Relaxed structures from a DFT study of interstitial Cl at the 90° Shockley partial in Si (Fd-3m)

They can include metastable forms and reference structures, such as a clean host or a free molecule. Learned potentials proposed many of the starting structures, and made any amorphous part.

The defect in the dipole's cell (ClSi576), relaxed in r2SCAN:
577
Lattice="18.8602 -18.9094 0.0129 21.0645 18.9094 -0.0214 0 0 15.3992" pbc="T T T"
Si 19.65 -16.149 0.015
Si 21.837 -15.348 0.016
Si 15.073 -12.996 0.012
Si 21.739 -12.99 0.012
Si 17.293 -12.203 0.014
Si 23.925 -12.161 0.011
Si 10.545 -9.856 0.007
Si 17.26 -9.836 0.01
Si 23.899 -9.819 0.007
Si 19.485 -9.053 0.009
Si 19.515 -6.691 0.01
Si 26.127 -6.697 0.001
Si 8.26 -5.885 0.008
Si 15.067 -5.895 0.003
Si 21.741 -5.903 0.006
Si 28.341 -5.928 0.023
Si 28.386 -3.584 0.034
Si 15.164 -3.529 0.003
Si 21.843 -3.543 0.006
Si 3.686 -2.758 0.019
Si 17.435 -2.756 0.003
Si 24.075 -2.754 -0.001
Si 17.73 -0.406 0.011
Si 1.098 0.397 0.027
Si 20.255 2.747 0.004
Si 34.016 2.717 0.006
Si 7.342 2.79 0.001
Si 13.744 2.895 0.017
Si 22.503 3.541 0.003
Si 29.289 3.471 0.02
Si 36.231 3.546 0.005
Si 15.952 3.606 0.007
Si 16.016 5.942 0.011
Si 22.618 5.901 0.002
Si 29.35 5.855 0.002
Si 18.227 6.709 0.004
Si 24.862 6.675 0.005
Si 24.894 9.043 0.002
Si 11.644 9.065 -0.007
Si 18.25 9.056 0.007
Si 13.849 9.832 0.028
Si 20.46 9.844 -0.002
Si 27.128 9.829 0.011
Si 20.427 12.2 -0.004
Si 27.104 12.204 0
Si 16.025 12.936 -0.011
Si 22.636 12.992 -0.005
Si 22.541 15.352 -0.007
Si 18.106 16.135 -0.004
Si 3.358 -0.398 0.078
Si 7.632 0.427 0.071
Si 13.824 12.166 0.065
Si 30.597 -2.831 0.167
Si 13.346 0.613 0.263
Si 31.142 -0.592 0.71
Si 11.133 0.617 1.256
Si 33.4 -0.616 1.684
Si 11.718 -3.426 1.805
Si 27.542 -0.465 1.845
Si 10.578 2.868 1.76
Si 16.336 -16.143 1.945
Si 18.536 -15.347 1.939
Si 18.423 -12.988 1.936
Si 25.025 -12.958 1.922
Si 13.908 -12.238 1.934
Si 20.63 -12.2 1.935
Si 13.899 -9.852 1.926
Si 20.594 -9.843 1.932
Si 27.187 -9.817 1.908
Si 16.135 -9.055 1.937
Si 29.406 -9.09 1.928
Si 9.43 -9.043 1.94
Si 22.802 -9.047 1.933
Si 29.4 -6.77 1.936
Si 16.166 -6.681 1.939
Si 22.825 -6.698 1.931
Si 9.434 -6.639 1.929
Si 18.411 -5.905 1.936
Si 25.037 -5.92 1.925
Si 11.685 -5.825 1.868
Si 25.119 -3.573 1.926
Si 4.836 -3.536 1.949
Si 18.513 -3.541 1.939
Si 33.759 -2.91 1.933
Si 20.762 -2.752 1.929
Si 14.053 -2.702 1.908
Si 21.034 -0.4 1.911
Si 23.301 0.388 1.86
Si 37.732 0.403 1.922
Si 23.614 2.737 1.915
Si 4.079 2.76 1.933
Si 16.964 2.756 1.937
Si 32.727 3.434 1.896
Si 19.19 3.544 1.933
Si 25.906 3.484 1.912
Si 6.231 3.608 1.905
Si 12.712 3.731 1.921
Si 32.734 5.831 1.896
Si 19.298 5.9 1.93
Si 25.989 5.863 1.918
Si 12.735 6.039 1.932
Si 14.95 6.742 1.936
Si 21.523 6.694 1.927
Si 8.344 6.769 1.863
Si 28.265 9.029 1.935
Si 14.954 9.071 1.949
Si 21.558 9.055 1.927
Si 17.156 9.847 1.931
Si 23.783 9.843 1.925
Si 17.12 12.191 1.93
Si 23.758 12.209 1.924
Si 19.317 12.981 1.922
Si 25.981 13.007 1.926
Si 19.221 15.331 1.914
Si 21.406 16.142 1.915
Si 21.097 18.504 1.919
Si 31.592 -5.995 2.028
Si 27.327 -2.808 1.952
Si 7.06 -2.707 1.956
Si 14.525 -0.373 2.009
Si 4.484 0.413 2.001
Si 16.741 0.401 1.961
Si 30.33 2.668 1.982
Si 28.25 6.631 1.955
Si 31.568 -3.668 2.102
Si 6.795 -0.341 2.107
Si 29.692 0.342 2.308
Si 11.232 -0.342 3.462
Cl 31.841 1.152 3.605
Si 34.368 0.325 3.698
Si 9.47 3.685 3.696
Si 26.089 -9.069 3.839
Si 12.774 -9.033 3.844
Si 12.79 -6.634 3.823
Si 24.065 -2.761 3.849
Si 10.658 -2.649 3.753
Si 24.278 -0.404 3.821
Si 36.641 -0.44 3.81
Si 1.109 0.402 3.85
Si 26.494 0.354 3.766
Si 34.039 2.709 3.788
Si 13.684 2.783 3.827
Si 22.52 3.536 3.843
Si 36.247 3.561 3.837
Si 22.63 5.901 3.847
Si 9.451 6.01 3.765
Si 31.611 6.628 3.843
Si 24.878 6.679 3.841
Si 24.912 9.056 3.845
Si 27.147 12.25 3.846
Si 22.625 12.983 3.847
Si 22.522 15.341 3.843
Si 18.138 16.126 3.846
Si 19.65 -16.147 3.869
Si 21.837 -15.344 3.87
Si 15.08 -12.99 3.855
Si 21.733 -12.992 3.861
Si 17.298 -12.2 3.859
Si 23.927 -12.195 3.857
Si 10.547 -9.878 3.86
Si 23.888 -9.851 3.855
Si 17.268 -9.838 3.857
Si 19.49 -9.055 3.857
Si 19.519 -6.696 3.856
Si 26.088 -6.742 3.851
Si 28.303 -6.033 3.855
Si 15.051 -5.871 3.862
Si 21.741 -5.905 3.855
Si 8.323 -5.806 3.862
Si 28.319 -3.726 3.866
Si 34.833 -3.611 3.886
Si 15.123 -3.493 3.869
Si 21.842 -3.549 3.851
Si 8.311 -3.391 3.854
Si 3.66 -2.767 3.865
Si 17.415 -2.744 3.866
Si 3.339 -0.406 3.871
Si 17.717 -0.393 3.922
Si 13.427 0.426 3.9
Si 19.986 0.394 3.871
Si 20.269 2.747 3.854
Si 26.981 2.689 3.87
Si 7.297 2.893 3.857
Si 15.9 3.555 3.857
Si 29.354 5.815 3.909
Si 15.993 5.908 3.86
Si 18.209 6.687 3.853
Si 11.644 6.777 3.853
Si 18.239 9.038 3.852
Si 11.639 9.097 3.86
Si 13.857 9.825 3.88
Si 20.449 9.835 3.852
Si 27.151 9.858 3.853
Si 13.841 12.149 3.915
Si 20.417 12.192 3.85
Si 16.026 12.957 3.866
Si 30.447 -2.839 4.034
Si 29.313 3.417 3.973
Si 7.705 0.603 4.122
Si 29.801 -0.606 4.561
Si 9.907 0.607 5.123
Si 27.624 -0.643 5.548
Si 10.446 2.852 5.628
Si 11.708 -3.436 5.738
Si 33.441 -0.44 5.73
Si 37.733 0.396 5.726
Si 8.358 6.751 5.715
Si 16.313 -16.153 5.787
Si 18.519 -15.358 5.797
Si 18.413 -12.998 5.788
Si 25.024 -12.943 5.796
Si 13.939 -12.209 5.779
Si 20.622 -12.21 5.788
Si 20.584 -9.854 5.785
Si 13.913 -9.833 5.768
Si 27.195 -9.825 5.76
Si 9.429 -9.051 5.785
Si 22.79 -9.066 5.78
Si 29.401 -9.059 5.795
Si 16.148 -9.049 5.779
Si 16.177 -6.681 5.777
Si 22.807 -6.721 5.782
Si 29.397 -6.736 5.802
Si 9.433 -6.65 5.783
Si 25.014 -5.956 5.777
Si 31.601 -5.982 5.845
Si 18.42 -5.907 5.78
Si 11.679 -5.834 5.761
Si 4.82 -3.552 5.781
Si 25.066 -3.626 5.781
Si 18.526 -3.547 5.779
Si 27.268 -2.921 5.776
Si 20.774 -2.754 5.779
Si 33.722 -2.797 5.792
Si 7.03 -2.709 5.77
Si 14.014 -2.696 5.817
Si 21.055 -0.403 5.79
Si 4.322 0.407 5.824
Si 16.582 0.407 5.845
Si 23.291 0.399 5.771
Si 16.952 2.75 5.784
Si 23.596 2.75 5.779
Si 4.082 2.772 5.783
Si 19.186 3.537 5.775
Si 25.871 3.518 5.774
Si 32.877 3.492 5.761
Si 6.239 3.63 5.801
Si 12.658 3.586 5.753
Si 12.703 5.931 5.763
Si 19.296 5.897 5.777
Si 25.975 5.886 5.775
Si 32.786 5.866 5.766
Si 14.915 6.699 5.785
Si 21.525 6.685 5.772
Si 28.231 6.662 5.804
Si 14.937 9.039 5.801
Si 21.558 9.046 5.774
Si 28.258 9.047 5.784
Si 17.147 9.815 5.779
Si 23.784 9.831 5.771
Si 17.124 12.157 5.777
Si 23.753 12.197 5.769
Si 19.314 12.978 5.778
Si 25.974 12.992 5.77
Si 19.227 15.333 5.776
Si 21.413 16.145 5.773
Si 21.126 18.511 5.76
Si 31.578 -3.655 5.899
Si 6.529 -0.375 5.883
Si 14.261 -0.334 5.946
Si 30.632 2.662 5.895
Si 31.214 0.339 6.203
Si 9.814 -0.374 7.308
Si 10.408 -2.682 7.595
Si 24.434 -0.41 7.646
Si 26.748 0.33 7.551
Si 34.521 0.361 7.627
Si 9.466 3.677 7.587
Si 9.442 6 7.641
Si 19.65 -16.148 7.722
Si 21.838 -15.348 7.722
Si 15.069 -13.001 7.71
Si 21.74 -12.99 7.713
Si 17.29 -12.205 7.714
Si 23.925 -12.161 7.712
Si 10.548 -9.871 7.711
Si 17.259 -9.839 7.711
Si 23.899 -9.819 7.708
Si 12.782 -9.055 7.694
Si 19.484 -9.054 7.71
Si 26.107 -9.037 7.686
Si 12.811 -6.669 7.673
Si 19.514 -6.692 7.711
Si 26.126 -6.697 7.701
Si 8.26 -5.885 7.707
Si 15.066 -5.898 7.704
Si 21.741 -5.904 7.708
Si 28.34 -5.929 7.725
Si 28.383 -3.585 7.733
Si 34.811 -3.64 7.693
Si 8.185 -3.512 7.697
Si 15.163 -3.531 7.703
Si 21.844 -3.543 7.71
Si 3.685 -2.758 7.722
Si 17.435 -2.757 7.704
Si 24.077 -2.756 7.703
Si 17.731 -0.407 7.712
Si 36.734 -0.411 7.671
Si 1.101 0.398 7.742
Si 19.968 0.396 7.693
Si 20.256 2.746 7.704
Si 27.021 2.692 7.665
Si 34.016 2.699 7.705
Si 7.342 2.791 7.701
Si 13.742 2.895 7.715
Si 29.332 3.434 7.742
Si 22.506 3.54 7.703
Si 36.228 3.541 7.703
Si 15.95 3.607 7.705
Si 29.358 5.829 7.719
Si 16.015 5.943 7.709
Si 22.619 5.9 7.702
Si 31.609 6.637 7.688
Si 11.647 6.743 7.683
Si 18.226 6.709 7.702
Si 24.864 6.673 7.702
Si 24.895 9.042 7.701
Si 11.643 9.066 7.691
Si 18.25 9.056 7.707
Si 13.849 9.832 7.725
Si 20.459 9.844 7.7
Si 27.129 9.827 7.711
Si 20.427 12.2 7.702
Si 27.104 12.203 7.7
Si 16.025 12.937 7.695
Si 22.636 12.992 7.697
Si 22.542 15.352 7.697
Si 18.11 16.131 7.693
Si 3.36 -0.398 7.787
Si 7.632 0.428 7.771
Si 13.824 12.167 7.759
Si 30.598 -2.845 7.868
Si 13.345 0.613 7.961
Si 31.133 -0.602 8.397
Si 11.132 0.617 8.954
Si 33.342 -0.607 9.386
Si 11.717 -3.426 9.504
Si 10.578 2.868 9.459
Si 16.324 -16.148 9.643
Si 18.527 -15.348 9.645
Si 18.421 -12.989 9.637
Si 25.026 -12.959 9.623
Si 13.894 -12.26 9.633
Si 20.629 -12.199 9.636
Si 13.89 -9.867 9.626
Si 20.596 -9.842 9.632
Si 27.188 -9.818 9.608
Si 16.128 -9.065 9.637
Si 29.406 -9.093 9.628
Si 9.431 -9.044 9.637
Si 22.804 -9.043 9.634
Si 29.401 -6.774 9.635
Si 16.162 -6.688 9.639
Si 22.832 -6.691 9.632
Si 9.434 -6.639 9.627
Si 18.408 -5.909 9.636
Si 25.047 -5.909 9.626
Si 11.685 -5.826 9.567
Si 25.137 -3.557 9.629
Si 4.836 -3.535 9.649
Si 18.511 -3.544 9.64
Si 33.749 -2.899 9.636
Si 20.76 -2.754 9.631
Si 14.052 -2.702 9.607
Si 21.033 -0.4 9.614
Si 27.606 -0.429 9.587
Si 23.301 0.388 9.565
Si 37.714 0.4 9.624
Si 23.615 2.738 9.617
Si 4.083 2.76 9.636
Si 16.962 2.756 9.635
Si 32.73 3.379 9.62
Si 19.187 3.545 9.629
Si 25.91 3.487 9.611
Si 6.233 3.608 9.606
Si 12.712 3.731 9.62
Si 32.717 5.796 9.613
Si 19.297 5.9 9.628
Si 25.988 5.865 9.618
Si 12.735 6.039 9.63
Si 14.95 6.742 9.634
Si 21.521 6.694 9.626
Si 8.344 6.769 9.563
Si 28.265 9.029 9.635
Si 14.953 9.071 9.647
Si 21.557 9.055 9.627
Si 17.155 9.845 9.632
Si 23.782 9.843 9.623
Si 17.119 12.188 9.633
Si 23.758 12.209 9.624
Si 19.313 12.987 9.626
Si 25.981 13.009 9.624
Si 19.212 15.339 9.62
Si 21.401 16.142 9.619
Si 21.087 18.502 9.63
Si 31.594 -6.008 9.726
Si 27.354 -2.786 9.659
Si 7.06 -2.706 9.655
Si 14.523 -0.373 9.707
Si 4.49 0.414 9.704
Si 16.738 0.401 9.658
Si 30.375 2.648 9.73
Si 28.249 6.631 9.656
Si 31.571 -3.684 9.798
Si 6.799 -0.34 9.808
Si 29.801 0.341 10.046
Si 11.232 -0.342 11.16
Si 34.251 0.334 11.394
Si 9.473 3.684 11.396
Si 26.09 -9.067 11.539
Si 12.773 -9.034 11.543
Si 12.789 -6.634 11.522
Si 24.07 -2.76 11.548
Si 10.658 -2.648 11.452
Si 24.284 -0.405 11.522
Si 36.567 -0.415 11.496
Si 1.109 0.403 11.55
Si 26.503 0.368 11.475
Si 33.979 2.702 11.523
Si 13.683 2.784 11.526
Si 22.512 3.539 11.538
Si 36.208 3.528 11.536
Si 22.627 5.903 11.544
Si 9.452 6.009 11.465
Si 31.606 6.632 11.546
Si 24.874 6.683 11.539
Si 24.911 9.059 11.543
Si 27.148 9.867 11.547
Si 27.146 12.256 11.543
Si 22.624 12.983 11.547
Si 22.521 15.341 11.543
Si 18.108 16.145 11.544
Si 19.651 -16.146 11.568
Si 21.838 -15.343 11.569
Si 15.061 -13.014 11.555
Si 21.735 -12.991 11.561
Si 17.285 -12.216 11.559
Si 23.928 -12.194 11.556
Si 10.545 -9.873 11.558
Si 17.259 -9.85 11.557
Si 23.89 -9.85 11.555
Si 19.484 -9.062 11.556
Si 19.517 -6.701 11.555
Si 26.093 -6.739 11.551
Si 28.309 -6.036 11.556
Si 15.049 -5.872 11.561
Si 21.741 -5.906 11.554
Si 8.322 -5.803 11.559
Si 28.329 -3.728 11.567
Si 34.814 -3.611 11.588
Si 15.121 -3.494 11.568
Si 21.843 -3.55 11.551
Si 8.312 -3.389 11.552
Si 3.659 -2.767 11.565
Si 17.412 -2.744 11.565
Si 3.34 -0.407 11.571
Si 17.71 -0.393 11.619
Si 13.427 0.426 11.599
Si 19.977 0.396 11.568
Si 20.263 2.748 11.551
Si 26.981 2.697 11.574
Si 7.3 2.893 11.556
Si 15.899 3.555 11.556
Si 29.352 5.822 11.612
Si 15.992 5.908 11.559
Si 18.209 6.685 11.552
Si 11.644 6.774 11.552
Si 18.24 9.035 11.551
Si 11.639 9.094 11.56
Si 13.858 9.819 11.581
Si 20.448 9.836 11.552
Si 13.84 12.142 11.616
Si 20.416 12.194 11.55
Si 16.022 12.955 11.567
Si 30.462 -2.86 11.734
Si 29.323 3.421 11.68
Si 7.709 0.603 11.822
Si 29.897 -0.609 12.254
Si 9.91 0.608 12.824
Si 27.674 -0.615 13.226
Si 10.448 2.852 13.328
Si 11.708 -3.435 13.437
Si 33.405 -0.426 13.425
Si 37.704 0.394 13.413
Si 8.358 6.75 13.414
Si 21.109 18.51 13.446
Si 16.302 -16.155 13.487
Si 18.512 -15.359 13.49
Si 18.413 -12.998 13.487
Si 25.024 -12.944 13.495
Si 13.938 -12.21 13.481
Si 20.622 -12.209 13.486
Si 20.586 -9.852 13.484
Si 13.912 -9.833 13.467
Si 27.195 -9.827 13.46
Si 22.793 -9.061 13.478
Si 29.401 -9.063 13.494
Si 9.426 -9.041 13.481
Si 16.146 -9.05 13.479
Si 16.176 -6.682 13.476
Si 22.814 -6.714 13.481
Si 29.397 -6.741 13.503
Si 9.432 -6.643 13.48
Si 31.602 -5.993 13.548
Si 18.419 -5.907 13.478
Si 25.024 -5.944 13.476
Si 11.679 -5.831 13.46
Si 4.821 -3.552 13.479
Si 25.083 -3.609 13.479
Si 18.524 -3.548 13.477
Si 27.293 -2.899 13.472
Si 20.772 -2.753 13.476
Si 33.702 -2.79 13.491
Si 7.031 -2.71 13.469
Si 14.013 -2.695 13.516
Si 21.044 -0.402 13.483
Si 4.326 0.408 13.52
Si 16.58 0.408 13.544
Si 23.276 0.403 13.46
Si 4.085 2.772 13.481
Si 16.95 2.751 13.483
Si 23.584 2.753 13.471
Si 19.184 3.537 13.474
Si 25.855 3.527 13.469
Si 32.853 3.506 13.478
Si 6.242 3.63 13.499
Si 12.66 3.585 13.454
Si 12.704 5.93 13.463
Si 19.295 5.897 13.476
Si 25.969 5.895 13.473
Si 32.779 5.881 13.467
Si 14.916 6.698 13.486
Si 21.523 6.685 13.471
Si 28.221 6.682 13.496
Si 14.937 9.038 13.503
Si 21.558 9.046 13.473
Si 28.253 9.062 13.477
Si 17.147 9.813 13.477
Si 23.783 9.831 13.471
Si 17.123 12.154 13.474
Si 23.754 12.197 13.468
Si 19.309 12.986 13.474
Si 25.975 12.993 13.468
Si 19.215 15.346 13.471
Si 21.407 16.145 13.469
Si 31.573 -3.67 13.609
Si 6.532 -0.375 13.581
Si 14.259 -0.333 13.645
Si 30.622 2.684 13.595
Si 31.218 0.371 13.907
Si 9.815 -0.374 15.009
Si 26.726 0.334 15.22
Si 10.408 -2.682 15.295
Si 24.419 -0.407 15.325
Si 34.52 0.375 15.302
Si 9.467 3.677 15.287
Si 9.442 6 15.341
Si 12.783 -9.05 15.393
Si 26.107 -9.036 15.385
Si 12.812 -6.666 15.371
Si 34.809 -3.64 15.386
Si 8.186 -3.511 15.397
Si 36.731 -0.406 15.372
Si 19.966 0.397 15.392
Si 26.998 2.696 15.351
Si 11.647 6.743 15.383
Si 31.604 6.659 15.384
